Relaxed surfaces of TeO3 (Fd-3m)

Miller indices refer to the conventional cell with roughly a = 10.0 Å. A slab's termination, or an adsorbate's site, needn't be the most stable one. Unless it was free, the lattice is the bulk crystal's, which may come from another functional.

A (100) slab (36 O and 12 Te atoms), relaxed in r2SCAN:
48
Lattice="7.0871 0 0 0 7.0871 0 0 0 29.294" pbc="T T F"
O 5.323 3.101 6.573
Te 5.204 1.362 6.894
O 6.705 1.177 8.15
O 3.806 1.421 8.267
O 4.76 6.052 8.27
O 5.941 5.551 8.786
O 1.77 6.892 8.897
Te 7.034 0.009 9.642
Te 3.586 0.079 9.641
O 5.312 0.365 10.46
O 0.438 1.472 10.768
O 3.117 1.486 10.822
O 0.344 5.718 10.916
O 3.231 5.718 10.873
O 1.773 3.597 11.391
Te 1.76 1.827 12.104
Te 1.794 5.357 12.117
O 1.781 0.051 12.812
O 0.357 2.185 13.35
O 3.161 2.192 13.36
O 0.405 4.982 13.386
O 3.183 4.986 13.375
O 5.32 3.567 13.897
Te 0.005 3.584 14.621
Te 3.548 3.578 14.621
O 1.776 3.567 15.344
O 3.935 2.192 15.882
O 6.739 2.185 15.892
O 3.913 4.986 15.866
O 6.691 4.982 15.856
O 5.315 0.051 16.43
Te 5.337 1.827 17.137
Te 5.303 5.357 17.125
O 5.323 3.597 17.851
O 6.752 5.718 18.325
O 3.979 1.486 18.42
O 3.865 5.718 18.369
O 6.658 1.472 18.474
O 1.785 0.365 18.782
Te 0.062 0.009 19.599
Te 3.511 0.079 19.601
O 5.327 6.892 20.344
O 1.155 5.551 20.456
O 3.291 1.421 20.975
O 2.337 6.052 20.972
O 0.391 1.177 21.092
Te 1.892 1.362 22.348
O 1.773 3.101 22.669

A (100) slab (36 O and 12 Te atoms), relaxed in r2SCAN with the first 21 atoms held:
48
Lattice="7.0871 0 0 0 7.0871 0 0 0 28.7651" pbc="T T F"
O 1.772 0 11.612
O 0.374 2.146 12.141
O 3.17 2.146 12.141
O 0.374 4.941 12.141
O 3.17 4.941 12.141
O 5.315 3.544 12.67
Te 0 3.544 13.394
Te 3.544 3.544 13.394
O 1.772 3.544 14.118
O 3.918 2.146 14.647
O 6.713 2.146 14.647
O 3.918 4.941 14.647
O 6.713 4.941 14.647
O 5.315 0 15.176
Te 5.315 1.772 15.9
Te 5.315 5.315 15.9
O 5.315 3.544 16.624
O 3.918 1.398 17.153
O 6.713 1.398 17.153
O 3.918 5.689 17.153
O 6.713 5.689 17.153
O 4.687 1.123 6.515
O 5.944 1.123 6.515
O 4.687 5.964 6.515
O 5.944 5.964 6.515
O 1.772 0 7.547
Te 3.564 0 8.391
Te 7.067 0 8.391
O 5.315 0 9.191
O 0.407 1.428 9.595
O 3.137 1.428 9.595
O 0.407 5.659 9.595
O 3.137 5.659 9.595
O 1.772 3.544 10.178
Te 1.772 1.78 10.894
Te 1.772 5.307 10.894
O 1.772 0 17.762
Te 3.563 0 18.415
Te 7.068 0 18.415
O 5.315 0 19.133
O 0.291 1.402 19.682
O 3.252 1.402 19.682
O 0.291 5.685 19.682
O 3.252 5.685 19.682
O 1.772 3.544 19.767
Te 1.772 1.857 20.806
Te 1.772 5.23 20.806
O 1.772 0 21.492

A (110) slab (36 O and 12 Te atoms), relaxed in r2SCAN with the first 22 atoms held:
48
Lattice="7.0871 0 0 0 10.0227 0 0 0 24.8906" pbc="T T F"
O 0.374 3.758 10.674
O 3.17 3.758 10.674
O 3.918 6.264 10.674
O 6.713 6.264 10.674
Te 1.772 2.506 11.048
Te 5.315 7.517 11.048
O 0.374 1.253 11.421
O 3.17 1.253 11.421
O 3.918 8.77 11.421
O 6.713 8.77 11.421
Te 0 0 12.819
Te 3.544 0 12.819
O 5.315 0.724 12.819
O 1.772 3.23 12.819
O 5.315 6.793 12.819
O 1.772 9.299 12.819
O 0.374 1.253 14.217
O 3.17 1.253 14.217
O 3.918 8.77 14.217
O 6.713 8.77 14.217
Te 1.772 2.506 14.591
Te 5.315 7.517 14.591
O 0.786 1.041 6.721
O 6.301 8.982 6.721
Te 1.66 2.413 7.517
Te 5.427 7.61 7.517
O 0.311 3.722 7.835
O 3.115 3.763 7.825
O 3.972 6.259 7.825
O 6.776 6.301 7.835
O 1.767 1.72 9.285
O 5.333 4.3 9.254
Te 0 5.011 9.269
Te 3.544 5.011 9.252
O 1.754 5.722 9.254
O 5.32 8.302 9.285
O 3.114 3.874 14.702
O 3.973 6.148 14.702
O 0.345 3.726 15.095
O 6.742 6.297 15.095
Te 3.544 5.011 16.157
O 5.189 4.108 16.473
Te 0 5.011 16.467
O 1.898 5.914 16.473
O 2.208 2.219 16.565
O 4.879 7.804 16.565
O 2.214 3.479 17.141
O 4.873 6.544 17.141

A (111) slab (48 O and 16 Te atoms), relaxed in r2SCAN with the first 26 atoms held:
64
Lattice="7.0871 0 0 0 12.2752 0 0 0 25.8332" pbc="T T F"
Te 0 0 11.052
Te 3.544 0 11.052
Te 1.772 3.069 11.052
Te 0 6.138 11.052
Te 3.544 6.138 11.052
Te 5.315 9.206 11.052
O 0.374 1.83 11.47
O 3.17 1.83 11.47
O 5.315 5.546 11.47
O 3.918 7.968 11.47
O 6.713 7.968 11.47
O 1.772 11.684 11.47
O 1.772 3.501 12.917
O 0.374 5.922 12.917
O 3.17 5.922 12.917
O 5.315 9.638 12.917
O 3.918 12.059 12.917
O 6.713 12.059 12.917
Te 1.772 5.115 13.945
Te 5.315 11.252 13.945
O 5.315 0.591 14.974
O 0.374 4.308 14.974
O 3.17 4.308 14.974
O 1.772 6.729 14.974
O 3.918 10.445 14.974
O 6.713 10.445 14.974
O 1.774 1.034 6.47
O 4.775 8.227 6.835
O 5.513 5.579 7.045
Te 5.267 7.03 8.087
Te 1.773 1.031 8.233
O 0.331 0.209 9.089
O 3.212 0.205 9.09
O 1.777 2.686 9.091
O 3.836 6.344 9.18
O 6.76 6.386 9.2
O 5.33 8.728 9.231
O 5.314 0.616 10.609
O 0.372 4.279 10.627
O 3.176 4.278 10.637
O 3.915 10.475 10.62
O 6.714 10.48 10.617
O 1.775 6.707 10.672
O 0.361 8.339 16.106
O 6.857 2.242 16.213
O 5.317 4.813 16.313
O 3.252 8.307 16.321
O 1.793 10.68 16.516
Te 3.571 4.231 16.783
Te 1.722 7.199 16.81
Te 0.009 10.062 16.824
Te 3.596 10.133 16.785
Te 5.529 1.019 16.883
Te 7.066 4.071 16.916
O 4.042 2.449 17.02
O 5.333 9.461 17.317
O 1.841 3.655 17.352
O 0.404 5.973 17.378
O 3.191 6.01 17.423
O 6.795 11.836 17.402
O 4.013 11.814 17.465
O 1.76 8.512 18.417
O 6.396 3.625 18.519
O 0.547 9.196 18.593

A (311) slab (48 O and 16 Te atoms), relaxed in r2SCAN with the first 26 atoms held:
64
Lattice="7.0871 0 0 -3.5435 11.7526 0 0 0 25.7099" pbc="T T F"
O -0.374 6.072 10.589
O 3.918 6.072 10.589
O 1.772 0.309 11.226
O -0.374 1.799 11.344
O 3.918 1.799 11.344
O 5.315 3.965 11.781
Te 0 0 11.881
Te 3.544 0 11.881
Te -1.772 5.876 11.881
O -1.772 7.788 11.982
O -0.374 9.954 12.418
O 3.918 9.954 12.418
O 1.772 11.444 12.536
O -0.374 5.68 13.174
O 3.918 5.68 13.174
Te -1.772 9.082 13.392
O 0.374 0.73 13.61
O 3.17 0.73 13.61
O 1.772 6.719 14.248
O -0.374 8.209 14.366
O 3.918 8.209 14.366
O -1.772 10.375 14.803
Te 1.772 0.534 14.903
Te 0 6.411 14.903
Te 3.544 6.411 14.903
O 1.772 2.446 15.004
O 1.103 4.433 7.21
O 2.441 4.433 7.21
Te 1.772 8.477 7.609
O 0.525 10.27 7.659
O 3.019 10.27 7.659
O 0.345 6.996 7.994
O 3.199 6.996 7.994
O 5.315 5.451 8.114
O 5.315 1.188 8.913
Te 0.044 5.361 8.867
Te 3.5 5.361 8.867
Te 1.772 10.933 8.954
O -0.337 3.501 9.34
O 3.881 3.501 9.34
O 1.772 8.951 9.435
O 1.772 5.205 9.705
O 0.308 11.028 10.182
O 3.235 11.028 10.182
Te 5.315 2.611 10.297
O 0.395 4.683 15.611
O 3.148 4.683 15.611
O -1.772 6.118 15.598
O 0.374 0.281 16.218
O 3.17 0.281 16.218
Te 1.772 3.687 16.498
O 0.342 7.243 16.706
O 3.201 7.243 16.706
O 5.315 1.555 17.303
O 0.324 2.889 17.48
O 3.22 2.889 17.48
Te -0.015 1.015 17.919
Te 3.559 1.015 17.919
Te 1.772 6.906 17.863
O 1.772 5.043 18.013
O 1.772 0.988 18.598
O 0.485 11.6 19.162
O 3.058 11.6 19.162
O 1.772 7.777 19.399

A (111) slab (72 O and 24 Te atoms), relaxed in r2SCAN with the first 39 atoms held:
96
Lattice="12.2752 0 0 6.1376 10.6306 0 0 0 25.8332" pbc="T T F"
O 5.922 0.374 10.859
O 3.501 1.772 10.859
O 5.922 3.17 10.859
O 12.059 3.918 10.859
O 9.638 5.315 10.859
O 12.059 6.713 10.859
O 5.922 7.461 10.859
O 15.776 8.859 10.859
O 5.922 10.257 10.859
Te 5.115 1.772 11.888
Te 11.252 5.315 11.888
Te 5.115 8.859 11.888
O 4.308 0.374 12.917
O 6.729 1.772 12.917
O 4.308 3.17 12.917
O 10.445 3.918 12.917
O 12.866 5.315 12.917
O 10.445 6.713 12.917
O 4.308 7.461 12.917
O 6.729 8.859 12.917
O 16.583 10.257 12.917
O 8.399 0.374 14.363
O 10.82 1.772 14.363
O 8.399 3.17 14.363
O 2.262 3.918 14.363
O 4.683 5.315 14.363
O 14.537 6.713 14.363
O 8.399 7.461 14.363
O 10.82 8.859 14.363
O 8.399 10.257 14.363
Te 4.092 0 14.781
Te 10.229 0 14.781
Te 7.161 1.772 14.781
Te 4.092 3.544 14.781
Te 10.229 3.544 14.781
Te 13.298 5.315 14.781
Te 4.092 7.087 14.781
Te 10.229 7.087 14.781
Te 7.161 8.859 14.781
O 2.17 1.181 7.194
O 6.076 6.013 7.194
O 14.391 9.306 7.233
O 13.139 10.028 7.233
O 0.804 1.216 7.387
O 6.788 4.848 7.387
O 4.45 0.37 8.417
O 4.311 3.113 8.432
O 10.46 3.943 8.411
O 16.508 7.582 8.417
O 6.678 8.833 8.432
O 6.739 1.864 8.457
O 12.816 5.32 8.454
O 10.475 6.672 8.454
O 16.657 10.312 8.457
Te 0.104 0.004 9.031
Te 6.286 0.068 9.004
Te 3.106 1.651 8.989
Te 12.271 3.489 9.018
Te 6.089 3.635 9.031
Te 9.162 5.284 9.018
Te 6.014 7.059 8.989
Te 12.279 7.094 9.039
Te 15.328 9.022 9.004
O 1.872 3.106 9.258
O 7.892 6.718 9.258
O 14.129 7.529 9.32
O 11.73 8.913 9.32
O 11.669 1.731 9.532
O 7.939 3.884 9.532
O 1.919 0.26 9.63
O 5.403 5.335 9.63
O 14.184 10.394 9.693
O 5.96 0.366 15.189
O 3.524 1.757 15.163
O 5.968 3.157 15.2
O 12.039 3.894 15.199
O 9.628 5.285 15.199
O 12.053 6.703 15.15
O 5.897 7.473 15.163
O 15.749 8.888 15.189
O 18.163 10.29 15.2
O 3.879 3.946 16.591
O 7.616 8.876 16.591
O 13.66 5.31 16.653
O 16.144 6.781 16.653
O 10.043 7.398 16.653
O 10.076 10.285 16.653
O 10.036 0.328 16.763
O 7.541 1.768 16.763
O 10.034 3.206 16.751
Te 9.203 1.765 17.583
Te 15.229 5.503 17.782
Te 9.426 8.853 17.782
O 14.535 6.706 18.932
O 10.816 8.853 18.932
O 9.231 1.814 19.342
